Relaxed structures from a DFT study of Ir on Nb's site at the top of the slip by 1/2[1-11] on (110) in Nb (Im-3m)

They can include metastable forms and reference structures, such as a clean host or a free molecule. Learned potentials proposed many of the starting structures, and made any amorphous part.

A guest at one site (IrNb107), relaxed in r2SCAN with the slip held:
108
Lattice="7.6295 -5.3949 0 1.9074 10.7897 0 -1.4305 0 21.1812" pbc="T T T"
Nb 5.722 -4.048 1.071
Nb 4.773 -1.356 1.072
Nb 7.629 -1.355 1.09
Nb 1.914 -1.348 1.073
Nb 0.963 1.348 1.072
Nb 3.821 1.346 1.099
Nb 6.675 1.348 1.105
Nb 2.858 4.049 1.107
Nb 8.58 4.044 1.078
Nb 5.714 4.055 1.105
Nb 1.904 6.744 1.097
Nb 4.761 6.751 1.078
Nb 3.816 -2.7 3.401
Nb 6.692 -2.711 3.427
Nb 0.005 -0.002 3.407
Nb 2.871 0.005 3.424
Nb 5.734 -0.016 3.448
Nb 1.916 2.706 3.434
Nb 7.619 2.692 3.434
Nb 0.949 5.397 3.443
Nb 6.671 5.388 3.424
Nb 2.848 8.102 3.433
Nb 4.766 2.7 3.458
Nb 3.798 5.412 3.453
Nb 5.71 -4.041 5.714
Nb 1.93 -1.358 5.72
Nb 0.969 1.33 5.74
Nb 8.571 4.066 5.745
Nb 4.789 -1.368 5.752
Nb 7.64 -1.365 5.767
Nb 3.836 1.345 5.768
Nb 6.683 1.346 5.783
Nb 2.845 4.055 5.786
Nb 5.697 4.05 5.771
Nb 1.891 6.764 5.774
Nb 4.751 6.756 5.759
Ir 0.004 0.003 7.919
Nb 2.871 0.005 8.038
Nb 6.672 5.38 8.039
Nb 6.73 -2.849 8.098
Nb 3.819 -2.703 8.071
Nb 5.737 -0.08 8.125
Nb 1.914 2.688 8.114
Nb 4.764 2.698 8.12
Nb 7.622 2.711 8.114
Nb 0.949 5.399 8.142
Nb 3.793 5.479 8.128
Nb 2.81 8.245 8.101
Nb 5.251 -2.658 10.545
Nb 1.367 0.006 10.465
Nb 8.186 5.377 10.458
Nb 4.288 8.062 10.545
Nb 4.233 0.025 10.571
Nb 7.12 0.037 10.625
Nb 3.328 2.695 10.611
Nb 6.206 2.712 10.608
Nb 0.461 2.763 10.614
Nb 2.405 5.349 10.626
Nb 5.302 5.388 10.569
Nb 1.444 8.007 10.615
Nb 3.325 -1.354 12.91
Nb 6.179 -1.34 12.932
Nb -0.483 1.343 12.885
Nb 2.369 1.334 12.921
Nb 5.231 1.355 12.946
Nb 1.428 4.042 12.94
Nb 4.308 4.044 12.945
Nb 7.168 4.059 12.909
Nb 0.478 6.744 12.939
Nb 3.358 6.735 12.93
Nb 6.214 6.751 12.903
Nb 2.388 9.445 12.886
Nb 5.246 -2.698 15.224
Nb 1.428 0.002 15.227
Nb 4.283 0.004 15.245
Nb 0.48 2.697 15.239
Nb 5.253 5.392 15.239
Nb 8.11 5.393 15.22
Nb 1.431 8.092 15.234
Nb 4.289 8.092 15.225
Nb 7.145 0.001 15.259
Nb 3.342 2.696 15.266
Nb 6.196 2.699 15.26
Nb 2.389 5.393 15.26
Nb 3.336 -1.346 17.575
Nb 6.199 -1.347 17.59
Nb -0.475 1.349 17.574
Nb 5.243 1.35 17.613
Nb 2.381 1.354 17.595
Nb 1.43 4.048 17.604
Nb 4.291 4.045 17.609
Nb 7.153 4.041 17.587
Nb 0.478 6.742 17.597
Nb 3.339 6.744 17.587
Nb 6.203 6.739 17.572
Nb 2.383 9.441 17.57
Nb 5.249 -2.704 19.912
Nb 1.435 -0.001 19.916
Nb 4.29 -0.003 19.938
Nb 7.146 0.002 19.938
Nb 0.477 2.698 19.93
Nb 3.336 2.701 19.948
Nb 6.196 2.698 19.94
Nb 2.379 5.4 19.942
Nb 5.247 5.394 19.926
Nb 8.112 5.392 19.91
Nb 1.43 8.096 19.921
Nb 4.295 8.092 19.909

A guest at one site (IrNb107), relaxed in r2SCAN with the slip held:
108
Lattice="7.6295 -5.3949 0 1.9074 10.7897 0 -1.4305 0 21.1812" pbc="T T T"
Nb 5.729 -4.05 1.1
Nb 4.769 -1.35 1.065
Nb 7.635 -1.355 1.099
Nb 1.905 -1.342 1.099
Nb 0.956 1.348 1.091
Nb 6.674 1.344 1.098
Nb 3.81 1.352 1.099
Nb 2.861 4.05 1.09
Nb 5.719 4.046 1.091
Nb 8.581 4.044 1.088
Nb 1.906 6.744 1.088
Nb 4.77 6.75 1.097
Nb 3.818 -2.69 3.436
Nb 6.68 -2.706 3.429
Nb 0.008 0.019 3.446
Nb 2.857 0.007 3.428
Nb 5.72 -0.008 3.436
Nb 1.897 2.679 3.446
Nb 4.769 2.696 3.435
Nb 7.636 2.703 3.438
Nb 0.954 5.39 3.435
Nb 3.809 5.39 3.437
Nb 6.674 5.396 3.434
Nb 2.862 8.099 3.434
Nb 5.747 -4.052 5.738
Nb 7.644 -1.387 5.74
Nb 1.894 -1.309 5.742
Nb 4.769 -1.349 5.741
Ir 0.955 1.346 5.723
Nb 6.675 1.34 5.742
Nb 3.788 1.353 5.737
Nb 2.857 4.039 5.744
Nb 8.588 4.052 5.744
Nb 1.908 6.745 5.744
Nb 4.768 6.753 5.743
Nb 5.721 4.046 5.751
Nb 0.01 0.01 8.043
Nb 1.9 2.69 8.047
Nb 3.809 -2.68 8.064
Nb 6.684 -2.706 8.07
Nb 2.855 0.008 8.072
Nb 5.728 -0.018 8.063
Nb 4.768 2.685 8.079
Nb 7.635 2.704 8.077
Nb 0.954 5.38 8.077
Nb 3.807 5.388 8.078
Nb 6.676 5.407 8.079
Nb 2.859 8.107 8.078
Nb 5.234 -2.698 10.581
Nb 1.435 -0.003 10.559
Nb 4.304 0.001 10.58
Nb 7.147 0.009 10.578
Nb 0.471 2.698 10.559
Nb 3.338 2.689 10.567
Nb 6.207 2.707 10.579
Nb 2.375 5.385 10.582
Nb 5.237 5.391 10.579
Nb 8.109 5.401 10.564
Nb 1.439 8.1 10.584
Nb 4.295 8.085 10.578
Nb 3.337 -1.345 12.926
Nb 6.198 -1.349 12.926
Nb -0.475 1.348 12.921
Nb 2.38 1.35 12.922
Nb 5.242 1.353 12.927
Nb 1.428 4.042 12.918
Nb 4.291 4.046 12.927
Nb 7.158 4.045 12.924
Nb 0.478 6.742 12.928
Nb 3.339 6.741 12.928
Nb 6.2 6.742 12.927
Nb 2.386 9.444 12.921
Nb 5.245 -2.698 15.244
Nb 1.43 0 15.242
Nb 4.289 -0.001 15.245
Nb 7.151 0 15.246
Nb 0.476 2.699 15.244
Nb 3.339 2.7 15.245
Nb 6.199 2.696 15.247
Nb 2.385 5.395 15.246
Nb 5.247 5.395 15.245
Nb 8.107 5.395 15.244
Nb 1.43 8.09 15.246
Nb 4.293 8.093 15.248
Nb 6.199 -1.35 17.591
Nb 3.337 -1.347 17.595
Nb -0.477 1.349 17.596
Nb 5.244 1.348 17.596
Nb 2.381 1.352 17.591
Nb 1.431 4.048 17.593
Nb 4.291 4.046 17.594
Nb 7.154 4.043 17.593
Nb 0.478 6.743 17.593
Nb 3.339 6.745 17.598
Nb 6.2 6.741 17.592
Nb 2.384 9.442 17.592
Nb 5.248 -2.701 19.935
Nb 1.43 0.002 19.936
Nb 4.294 0 19.93
Nb 7.149 -0.002 19.936
Nb 0.479 2.703 19.93
Nb 3.336 2.697 19.936
Nb 6.198 2.698 19.938
Nb 2.383 5.395 19.937
Nb 5.246 5.397 19.936
Nb 8.104 5.389 19.929
Nb 1.431 8.095 19.936
Nb 4.293 8.092 19.93

A guest at one site (IrNb107), relaxed in r2SCAN with the slip held:
108
Lattice="7.6295 -5.3949 0 1.9074 10.7897 0 -1.4305 0 21.1812" pbc="T T T"
Nb 5.727 -4.051 1.09
Nb 4.767 -1.356 1.094
Nb 7.629 -1.352 1.092
Nb 1.904 -1.346 1.091
Nb 0.945 1.331 1.117
Nb 3.814 1.346 1.094
Nb 6.68 1.356 1.096
Nb 2.855 4.041 1.096
Nb 5.72 4.049 1.094
Nb 8.591 4.063 1.115
Nb 1.909 6.748 1.093
Nb 4.772 6.751 1.093
Nb 3.815 -2.698 3.419
Nb 6.691 -2.736 3.419
Ir -0.001 0.001 3.414
Nb 2.83 -0.001 3.418
Nb 5.716 -0.013 3.423
Nb 1.907 2.694 3.424
Nb 4.769 2.697 3.427
Nb 7.629 2.702 3.423
Nb 0.953 5.395 3.424
Nb 3.821 5.407 3.423
Nb 6.708 5.395 3.417
Nb 2.847 8.131 3.42
Nb 5.726 -4.049 5.724
Nb 4.772 -1.357 5.722
Nb 7.631 -1.355 5.729
Nb 1.905 -1.346 5.725
Nb 0.948 1.331 5.704
Nb 3.815 1.343 5.73
Nb 6.68 1.356 5.728
Nb 2.854 4.04 5.729
Nb 5.721 4.052 5.728
Nb 8.591 4.063 5.704
Nb 1.905 6.751 5.728
Nb 4.766 6.751 5.721
Nb 3.813 -2.699 8.086
Nb 6.686 -2.702 8.067
Nb 0.001 -0.001 8.066
Nb 2.857 -0.006 8.062
Nb 5.723 -0.006 8.071
Nb 1.913 2.693 8.078
Nb 4.77 2.698 8.077
Nb 7.624 2.704 8.077
Nb 0.953 5.395 8.078
Nb 3.814 5.4 8.07
Nb 6.681 5.402 8.06
Nb 2.848 8.095 8.066
Nb 5.248 -2.695 10.578
Nb 1.429 0.001 10.576
Nb 4.29 0.003 10.575
Nb 7.151 -0.001 10.582
Nb 0.476 2.699 10.577
Nb 3.338 2.7 10.581
Nb 6.2 2.693 10.581
Nb 2.385 5.395 10.581
Nb 5.247 5.392 10.575
Nb 8.106 5.394 10.576
Nb 1.431 8.092 10.578
Nb 4.291 8.091 10.577
Nb 3.338 -1.349 12.928
Nb 6.199 -1.349 12.929
Nb -0.478 1.348 12.928
Nb 2.385 1.348 12.928
Nb 5.246 1.348 12.931
Nb 1.431 4.046 12.931
Nb 4.291 4.047 12.929
Nb 7.152 4.047 12.93
Nb 0.478 6.742 12.931
Nb 3.34 6.745 12.928
Nb 6.198 6.744 12.928
Nb 2.383 9.443 12.925
Nb 5.245 -2.698 15.249
Nb 1.43 0.001 15.248
Nb 0.477 2.698 15.25
Nb 5.247 5.394 15.249
Nb 1.43 8.094 15.249
Nb 4.29 -0.002 15.252
Nb 7.152 0 15.251
Nb 3.338 2.697 15.25
Nb 6.2 2.696 15.252
Nb 2.385 5.395 15.253
Nb 8.108 5.395 15.251
Nb 4.291 8.092 15.25
Nb 6.198 -1.351 17.602
Nb 3.339 -1.348 17.596
Nb 2.383 1.346 17.602
Nb -0.475 1.352 17.597
Nb 5.247 1.35 17.603
Nb 1.43 4.045 17.603
Nb 4.292 4.048 17.602
Nb 7.151 4.044 17.599
Nb 0.478 6.745 17.601
Nb 3.336 6.743 17.596
Nb 6.2 6.743 17.6
Nb 2.382 9.442 17.601
Nb 5.251 -2.704 19.946
Nb 1.424 0.002 19.946
Nb 4.289 -0.003 19.944
Nb 7.151 0.001 19.937
Nb 0.478 2.696 19.939
Nb 3.337 2.697 19.935
Nb 6.196 2.699 19.937
Nb 2.386 5.398 19.944
Nb 5.253 5.393 19.946
Nb 8.107 5.394 19.943
Nb 1.427 8.099 19.946
Nb 4.293 8.092 19.916

A guest at one site (IrNb107), relaxed in r2SCAN with the slip held:
108
Lattice="7.6295 -5.3949 0 1.9074 10.7897 0 -1.4305 0 21.1812" pbc="T T T"
Nb 5.758 -4.046 1.078
Nb 7.642 -1.384 1.079
Nb 1.896 -1.314 1.079
Nb 4.769 -1.348 1.081
Ir 0.955 1.348 1.081
Nb 3.779 1.349 1.079
Nb 6.667 1.339 1.081
Nb 2.858 4.042 1.081
Nb 5.721 4.046 1.079
Nb 8.586 4.049 1.079
Nb 1.907 6.744 1.079
Nb 4.776 6.754 1.081
Nb 3.817 -2.692 3.407
Nb 6.679 -2.702 3.408
Nb 0.01 0.016 3.382
Nb 2.857 0.004 3.409
Nb 5.718 -0.006 3.407
Nb 1.898 2.682 3.385
Nb 4.769 2.695 3.41
Nb 7.636 2.704 3.408
Nb 0.952 5.391 3.41
Nb 3.809 5.388 3.408
Nb 6.677 5.397 3.409
Nb 2.862 8.097 3.411
Nb 5.73 -4.047 5.72
Nb 7.635 -1.354 5.721
Nb 1.902 -1.344 5.721
Nb 4.767 -1.349 5.746
Nb 0.953 1.349 5.721
Nb 6.674 1.345 5.723
Nb 3.807 1.35 5.719
Nb 2.863 4.047 5.73
Nb 5.723 4.046 5.731
Nb 8.583 4.045 5.729
Nb 1.907 6.743 5.731
Nb 4.77 6.746 5.722
Nb 3.814 -2.697 8.08
Nb 6.681 -2.7 8.075
Nb -0.002 -0.004 8.079
Nb 2.857 0.003 8.073
Nb 5.721 -0.003 8.081
Nb 1.909 2.704 8.079
Nb 4.768 2.696 8.075
Nb 7.628 2.699 8.075
Nb 0.95 5.398 8.076
Nb 3.815 5.393 8.075
Nb 6.677 5.394 8.074
Nb 2.863 8.092 8.076
Nb 5.247 -2.697 10.582
Nb 1.43 -0.002 10.583
Nb 4.289 -0.001 10.583
Nb 7.152 0.001 10.583
Nb 0.476 2.698 10.585
Nb 3.339 2.698 10.584
Nb 6.199 2.698 10.584
Nb 2.386 5.395 10.585
Nb 5.246 5.396 10.582
Nb 8.105 5.393 10.586
Nb 1.43 8.09 10.584
Nb 4.293 8.093 10.583
Nb 3.337 -1.348 12.933
Nb 6.199 -1.348 12.932
Nb -0.476 1.349 12.936
Nb 5.243 1.348 12.936
Nb 2.382 1.35 12.932
Nb 1.431 4.047 12.934
Nb 4.292 4.047 12.933
Nb 7.154 4.045 12.934
Nb 0.477 6.741 12.933
Nb 3.339 6.744 12.935
Nb 6.202 6.743 12.933
Nb 2.382 9.44 12.933
Nb 5.248 -2.699 15.257
Nb 1.429 0 15.258
Nb 4.292 0.001 15.251
Nb 7.15 0 15.258
Nb 0.48 2.701 15.255
Nb 3.337 2.697 15.258
Nb 6.199 2.7 15.259
Nb 2.384 5.393 15.259
Nb 5.246 5.398 15.258
Nb 8.105 5.391 15.255
Nb 1.431 8.092 15.258
Nb 4.291 8.091 15.251
Nb 6.204 -1.353 17.612
Nb 3.339 -1.349 17.581
Nb -0.476 1.347 17.609
Nb 5.241 1.347 17.609
Nb 2.377 1.35 17.613
Nb 1.432 4.047 17.603
Nb 4.29 4.046 17.601
Nb 7.15 4.046 17.603
Nb 0.476 6.743 17.601
Nb 3.341 6.748 17.607
Nb 6.207 6.742 17.61
Nb 2.381 9.445 17.611
Nb 5.248 -2.7 19.937
Nb 1.429 0.001 19.94
Nb 4.288 -0.005 19.943
Nb 7.15 -0.004 19.939
Nb 3.336 2.695 19.94
Nb 6.204 2.704 19.941
Nb 2.38 5.39 19.942
Nb 5.248 5.399 19.938
Nb 1.432 8.096 19.937
Nb 4.295 8.098 19.943
Nb 0.466 2.679 19.965
Nb 8.117 5.412 19.964

A guest at one site (IrNb107), relaxed in r2SCAN with the slip held:
108
Lattice="7.6295 -5.3949 0 1.9074 10.7897 0 -1.4305 0 21.1812" pbc="T T T"
Nb 1.919 -1.332 1.043
Nb 3.805 1.331 1.044
Nb 5.727 -4.04 1.065
Nb 7.626 -1.355 1.065
Nb 4.767 -1.346 1.068
Nb 0.957 1.347 1.067
Nb 6.674 1.346 1.067
Nb 2.858 4.042 1.067
Nb 5.716 4.04 1.064
Nb 8.584 4.049 1.066
Nb 1.911 6.75 1.064
Nb 4.771 6.748 1.068
Nb 3.81 -2.693 3.403
Nb 6.676 -2.698 3.434
Nb 0.008 -0.002 3.402
Nb 2.861 -0.001 3.405
Nb 5.715 0.003 3.403
Nb 1.911 2.692 3.404
Nb 4.769 2.698 3.41
Nb 7.631 2.697 3.413
Nb 0.951 5.393 3.407
Nb 3.815 5.395 3.412
Nb 6.678 5.396 3.406
Nb 2.86 8.093 3.409
Nb 5.722 -4.048 5.737
Nb 1.906 -1.352 5.733
Nb 4.766 -1.348 5.73
Nb 7.63 -1.348 5.736
Nb 0.956 1.348 5.73
Nb 3.816 1.35 5.733
Nb 6.674 1.347 5.73
Nb 2.86 4.045 5.73
Nb 5.721 4.045 5.728
Nb 8.585 4.048 5.73
Nb 1.908 6.746 5.729
Nb 4.77 6.746 5.73
Nb 3.814 -2.697 8.084
Nb 6.676 -2.698 8.082
Nb 0.002 0 8.083
Nb 2.861 0.001 8.082
Nb 5.721 0.001 8.083
Nb 1.909 2.698 8.083
Nb 4.769 2.697 8.082
Nb 7.629 2.697 8.083
Nb 0.953 5.393 8.081
Nb 3.815 5.394 8.083
Nb 6.676 5.395 8.081
Nb 2.86 8.092 8.082
Nb 5.245 -2.696 10.589
Nb 1.431 -0.001 10.589
Nb 4.29 0 10.588
Nb 7.153 -0.001 10.59
Nb 0.478 2.697 10.587
Nb 3.339 2.697 10.589
Nb 6.199 2.698 10.588
Nb 2.384 5.396 10.588
Nb 5.246 5.396 10.59
Nb 8.107 5.394 10.588
Nb 1.43 8.092 10.589
Nb 4.29 8.092 10.588
Nb 3.336 -1.348 12.941
Nb 6.199 -1.347 12.934
Nb -0.475 1.348 12.941
Nb 5.244 1.347 12.941
Nb 2.385 1.352 12.938
Nb 1.429 4.044 12.941
Nb 4.291 4.044 12.942
Nb 7.155 4.048 12.941
Nb 0.478 6.745 12.943
Nb 3.339 6.744 12.941
Nb 6.199 6.742 12.935
Nb 2.383 9.44 12.937
Nb 5.245 -2.697 15.237
Nb 1.431 0.001 15.265
Nb 4.284 0.002 15.269
Nb 7.15 -0.001 15.265
Nb 0.482 2.693 15.268
Nb 3.339 2.696 15.262
Nb 6.198 2.698 15.258
Nb 2.384 5.395 15.259
Nb 5.248 5.397 15.264
Nb 8.114 5.392 15.268
Nb 1.43 8.092 15.261
Nb 4.288 8.097 15.267
Nb 6.194 -1.355 17.606
Nb 3.335 -1.347 17.604
Nb -0.475 1.346 17.602
Nb 2.373 1.332 17.628
Nb 5.244 1.346 17.605
Nb 1.428 4.042 17.603
Nb 4.288 4.04 17.607
Nb 7.155 4.049 17.604
Nb 3.341 6.748 17.604
Nb 6.203 6.75 17.606
Nb 0.483 6.75 17.607
Nb 2.394 9.459 17.627
Nb 5.245 -2.697 19.926
Ir 1.431 0 19.926
Nb 4.257 0 19.926
Nb 7.145 -0.011 19.925
Nb 0.489 2.663 19.926
Nb 3.335 2.693 19.926
Nb 6.199 2.697 19.926
Nb 2.384 5.395 19.926
Nb 5.253 5.406 19.927
Nb 8.141 5.395 19.926
Nb 1.433 8.097 19.926
Nb 4.279 8.126 19.926
